Relaxed structures from a DFT study of SiF4 adsorbed on Ru(0001)

They can include metastable forms and reference structures, such as a clean host or a free molecule. Learned potentials proposed many of the starting structures, and made any amorphous part.

A slab (F4Ru64Si), relaxed in rev-vdW-DF2 with the first 32 atoms held:
69
Lattice="10.8425 0 0 -5.4212 9.3898 0 0 0 25" pbc="T T F"
Ru 0 1.565 6
Ru 2.711 1.565 6
Ru 5.421 1.565 6
Ru 8.132 1.565 6
Ru -1.355 3.912 6
Ru 1.355 3.912 6
Ru 4.066 3.912 6
Ru 6.777 3.912 6
Ru -2.711 6.26 6
Ru 0 6.26 6
Ru 2.711 6.26 6
Ru 5.421 6.26 6
Ru -4.066 8.607 6
Ru -1.355 8.607 6
Ru 1.355 8.607 6
Ru 4.066 8.607 6
Ru 1.355 0.783 8.138
Ru 4.066 0.783 8.138
Ru 6.777 0.783 8.138
Ru 9.487 0.783 8.138
Ru 0 3.13 8.138
Ru 2.711 3.13 8.138
Ru 5.421 3.13 8.138
Ru 8.132 3.13 8.138
Ru -1.355 5.477 8.138
Ru 1.355 5.477 8.138
Ru 4.066 5.477 8.138
Ru 6.777 5.477 8.138
Ru -2.711 7.825 8.138
Ru 0 7.825 8.138
Ru 2.711 7.825 8.138
Ru 5.421 7.825 8.138
Ru 0.007 1.561 10.273
Ru 2.718 1.561 10.269
Ru 5.428 1.561 10.27
Ru 8.139 1.561 10.269
Ru -1.349 3.908 10.269
Ru 1.363 3.908 10.269
Ru 4.073 3.908 10.269
Ru 6.784 3.908 10.269
Ru -2.703 6.256 10.27
Ru 0.007 6.256 10.269
Ru 2.717 6.256 10.27
Ru 5.428 6.256 10.269
Ru -4.059 8.603 10.269
Ru -1.348 8.603 10.269
Ru 1.362 8.603 10.269
Ru 4.073 8.603 10.269
Ru 1.361 0.779 12.334
Ru 4.069 0.781 12.332
Ru 6.779 0.781 12.332
Ru 9.488 0.779 12.334
Ru 0.003 3.131 12.334
Ru 2.715 3.129 12.332
Ru 5.424 3.128 12.333
Ru 8.133 3.129 12.332
Ru -1.353 5.476 12.332
Ru 1.359 5.476 12.332
Ru 4.069 5.476 12.333
Ru 6.78 5.476 12.333
Ru -2.707 7.822 12.332
Ru 0.003 7.823 12.333
Ru 2.713 7.822 12.332
Ru 5.424 7.821 12.332
F 1.308 0.814 15.637
F 9.57 0.8 15.639
F 0.005 3.042 15.644
Si 0.014 1.551 16.155
F 0.016 1.546 17.728

A slab (F4Ru64Si), relaxed in rev-vdW-DF2 with the first 32 atoms held:
69
Lattice="10.8425 0 0 -5.4212 9.3898 0 0 0 25" pbc="T T F"
Ru 0 1.565 6
Ru 2.711 1.565 6
Ru 5.421 1.565 6
Ru 8.132 1.565 6
Ru -1.355 3.912 6
Ru 1.355 3.912 6
Ru 4.066 3.912 6
Ru 6.777 3.912 6
Ru -2.711 6.26 6
Ru 0 6.26 6
Ru 2.711 6.26 6
Ru 5.421 6.26 6
Ru -4.066 8.607 6
Ru -1.355 8.607 6
Ru 1.355 8.607 6
Ru 4.066 8.607 6
Ru 1.355 0.783 8.138
Ru 4.066 0.783 8.138
Ru 6.777 0.783 8.138
Ru 9.487 0.783 8.138
Ru 0 3.13 8.138
Ru 2.711 3.13 8.138
Ru 5.421 3.13 8.138
Ru 8.132 3.13 8.138
Ru -1.355 5.477 8.138
Ru 1.355 5.477 8.138
Ru 4.066 5.477 8.138
Ru 6.777 5.477 8.138
Ru -2.711 7.825 8.138
Ru 0 7.825 8.138
Ru 2.711 7.825 8.138
Ru 5.421 7.825 8.138
Ru 0.007 1.561 10.271
Ru 2.717 1.561 10.269
Ru 5.429 1.561 10.269
Ru 8.139 1.561 10.271
Ru -1.348 3.908 10.271
Ru 1.363 3.909 10.268
Ru 4.073 3.908 10.269
Ru 6.783 3.909 10.268
Ru -2.703 6.256 10.269
Ru 0.007 6.256 10.269
Ru 2.717 6.256 10.269
Ru 5.428 6.256 10.269
Ru -4.059 8.604 10.269
Ru -1.348 8.603 10.269
Ru 1.363 8.604 10.269
Ru 4.073 8.603 10.268
Ru 1.36 0.78 12.332
Ru 4.069 0.781 12.333
Ru 6.778 0.78 12.332
Ru 9.49 0.779 12.334
Ru 0.004 3.129 12.334
Ru 2.714 3.128 12.332
Ru 5.423 3.128 12.332
Ru 8.133 3.129 12.334
Ru -1.352 5.478 12.332
Ru 1.358 5.477 12.332
Ru 4.069 5.476 12.333
Ru 6.779 5.477 12.332
Ru -2.708 7.823 12.333
Ru 0.003 7.823 12.333
Ru 2.713 7.823 12.332
Ru 5.425 7.823 12.332
F 8.182 3.075 15.644
F 9.503 0.858 15.655
F -0.081 3.111 15.665
Si 9.478 2.348 16.169
F 9.464 2.349 17.742

A slab (F4Ru64Si), relaxed in rev-vdW-DF2 with the first 32 atoms held:
69
Lattice="10.8425 0 0 -5.4212 9.3898 0 0 0 25" pbc="T T F"
Ru 0 1.565 6
Ru 2.711 1.565 6
Ru 5.421 1.565 6
Ru 8.132 1.565 6
Ru -1.355 3.912 6
Ru 1.355 3.912 6
Ru 4.066 3.912 6
Ru 6.777 3.912 6
Ru -2.711 6.26 6
Ru 0 6.26 6
Ru 2.711 6.26 6
Ru 5.421 6.26 6
Ru -4.066 8.607 6
Ru -1.355 8.607 6
Ru 1.355 8.607 6
Ru 4.066 8.607 6
Ru 1.355 0.783 8.138
Ru 4.066 0.783 8.138
Ru 6.777 0.783 8.138
Ru 9.487 0.783 8.138
Ru 0 3.13 8.138
Ru 2.711 3.13 8.138
Ru 5.421 3.13 8.138
Ru 8.132 3.13 8.138
Ru -1.355 5.477 8.138
Ru 1.355 5.477 8.138
Ru 4.066 5.477 8.138
Ru 6.777 5.477 8.138
Ru -2.711 7.825 8.138
Ru 0 7.825 8.138
Ru 2.711 7.825 8.138
Ru 5.421 7.825 8.138
Ru 0.006 1.561 10.268
Ru 2.718 1.561 10.271
Ru 5.429 1.561 10.268
Ru 8.139 1.561 10.27
Ru -1.348 3.909 10.269
Ru 1.363 3.908 10.269
Ru 4.073 3.908 10.269
Ru 6.783 3.909 10.269
Ru -2.704 6.255 10.268
Ru 0.007 6.256 10.269
Ru 2.718 6.256 10.269
Ru 5.429 6.256 10.269
Ru -4.059 8.603 10.271
Ru -1.348 8.603 10.271
Ru 1.362 8.603 10.269
Ru 4.073 8.603 10.269
Ru 1.357 0.782 12.334
Ru 4.07 0.782 12.334
Ru 6.78 0.78 12.332
Ru 9.489 0.78 12.332
Ru 0.003 3.13 12.332
Ru 2.714 3.13 12.332
Ru 5.424 3.129 12.332
Ru 8.135 3.128 12.333
Ru -1.352 5.475 12.332
Ru 1.358 5.476 12.333
Ru 4.069 5.476 12.333
Ru 6.779 5.475 12.332
Ru -2.708 7.822 12.334
Ru 0.005 7.822 12.333
Ru 2.713 7.823 12.333
Ru 5.422 7.822 12.332
F 1.415 0.746 15.643
F -2.716 7.901 15.65
F 3.996 0.746 15.655
Si 2.703 0.002 16.164
F 2.695 0.002 17.737

A slab (F4Ru64Si), relaxed in rev-vdW-DF2 with the first 32 atoms held:
69
Lattice="10.8425 0 0 -5.4212 9.3898 0 0 0 25" pbc="T T F"
Ru 0 1.565 6
Ru 2.711 1.565 6
Ru 5.421 1.565 6
Ru 8.132 1.565 6
Ru -1.355 3.912 6
Ru 1.355 3.912 6
Ru 4.066 3.912 6
Ru 6.777 3.912 6
Ru -2.711 6.26 6
Ru 0 6.26 6
Ru 2.711 6.26 6
Ru 5.421 6.26 6
Ru -4.066 8.607 6
Ru -1.355 8.607 6
Ru 1.355 8.607 6
Ru 4.066 8.607 6
Ru 1.355 0.783 8.138
Ru 4.066 0.783 8.138
Ru 6.777 0.783 8.138
Ru 9.487 0.783 8.138
Ru 0 3.13 8.138
Ru 2.711 3.13 8.138
Ru 5.421 3.13 8.138
Ru 8.132 3.13 8.138
Ru -1.355 5.477 8.138
Ru 1.355 5.477 8.138
Ru 4.066 5.477 8.138
Ru 6.777 5.477 8.138
Ru -2.711 7.825 8.138
Ru 0 7.825 8.138
Ru 2.711 7.825 8.138
Ru 5.421 7.825 8.138
Ru 0.007 1.561 10.268
Ru 2.718 1.561 10.269
Ru 5.428 1.561 10.268
Ru 8.139 1.561 10.271
Ru -1.348 3.908 10.269
Ru 1.362 3.908 10.269
Ru 4.073 3.908 10.269
Ru 6.784 3.908 10.269
Ru -2.704 6.256 10.269
Ru 0.007 6.256 10.269
Ru 2.718 6.255 10.268
Ru 5.428 6.256 10.269
Ru -4.059 8.603 10.269
Ru -1.348 8.603 10.269
Ru 1.362 8.603 10.271
Ru 4.073 8.603 10.271
Ru 1.359 0.78 12.332
Ru 4.068 0.78 12.332
Ru 6.778 0.782 12.334
Ru 9.492 0.782 12.334
Ru 0.003 3.129 12.332
Ru 2.714 3.128 12.333
Ru 5.424 3.129 12.332
Ru 8.135 3.13 12.332
Ru -1.352 5.476 12.333
Ru 1.357 5.475 12.332
Ru 4.07 5.475 12.332
Ru 6.779 5.476 12.333
Ru -2.708 7.823 12.333
Ru 0.001 7.822 12.332
Ru 2.713 7.821 12.334
Ru 5.426 7.822 12.332
F 9.466 0.717 15.641
F 2.747 7.876 15.636
F 6.885 0.725 15.654
Si 2.754 9.363 16.158
F 2.762 9.355 17.732

A slab (F4Ru64Si), relaxed in rev-vdW-DF2 with the first 32 atoms held:
69
Lattice="10.8425 0 0 -5.4212 9.3898 0 0 0 25" pbc="T T F"
Ru 0 1.565 6
Ru 2.711 1.565 6
Ru 5.421 1.565 6
Ru 8.132 1.565 6
Ru -1.355 3.912 6
Ru 1.355 3.912 6
Ru 4.066 3.912 6
Ru 6.777 3.912 6
Ru -2.711 6.26 6
Ru 0 6.26 6
Ru 2.711 6.26 6
Ru 5.421 6.26 6
Ru -4.066 8.607 6
Ru -1.355 8.607 6
Ru 1.355 8.607 6
Ru 4.066 8.607 6
Ru 1.355 0.783 8.138
Ru 4.066 0.783 8.138
Ru 6.777 0.783 8.138
Ru 9.487 0.783 8.138
Ru 0 3.13 8.138
Ru 2.711 3.13 8.138
Ru 5.421 3.13 8.138
Ru 8.132 3.13 8.138
Ru -1.355 5.477 8.138
Ru 1.355 5.477 8.138
Ru 4.066 5.477 8.138
Ru 6.777 5.477 8.138
Ru -2.711 7.825 8.138
Ru 0 7.825 8.138
Ru 2.711 7.825 8.138
Ru 5.421 7.825 8.138
Ru 0.006 1.561 10.269
Ru 2.718 1.561 10.269
Ru 5.428 1.561 10.271
Ru 8.139 1.561 10.271
Ru -1.348 3.909 10.268
Ru 1.362 3.908 10.269
Ru 4.073 3.909 10.268
Ru 6.784 3.908 10.271
Ru -2.704 6.255 10.269
Ru 0.007 6.256 10.269
Ru 2.718 6.256 10.269
Ru 5.429 6.255 10.269
Ru -4.059 8.603 10.269
Ru -1.348 8.604 10.269
Ru 1.362 8.603 10.268
Ru 4.073 8.604 10.269
Ru 1.358 0.781 12.333
Ru 4.067 0.78 12.332
Ru 6.779 0.779 12.334
Ru 9.492 0.78 12.332
Ru 0.004 3.128 12.332
Ru 2.713 3.128 12.332
Ru 5.423 3.129 12.334
Ru 8.136 3.129 12.334
Ru -1.352 5.477 12.332
Ru 1.358 5.476 12.333
Ru 4.069 5.477 12.332
Ru 6.78 5.478 12.332
Ru -2.708 7.823 12.333
Ru 0.002 7.823 12.332
Ru 2.714 7.823 12.332
Ru 5.424 7.823 12.333
F 6.805 0.847 15.647
F 8.097 3.08 15.644
F 5.517 3.083 15.66
Si 6.81 2.335 16.165
F 6.82 2.332 17.738
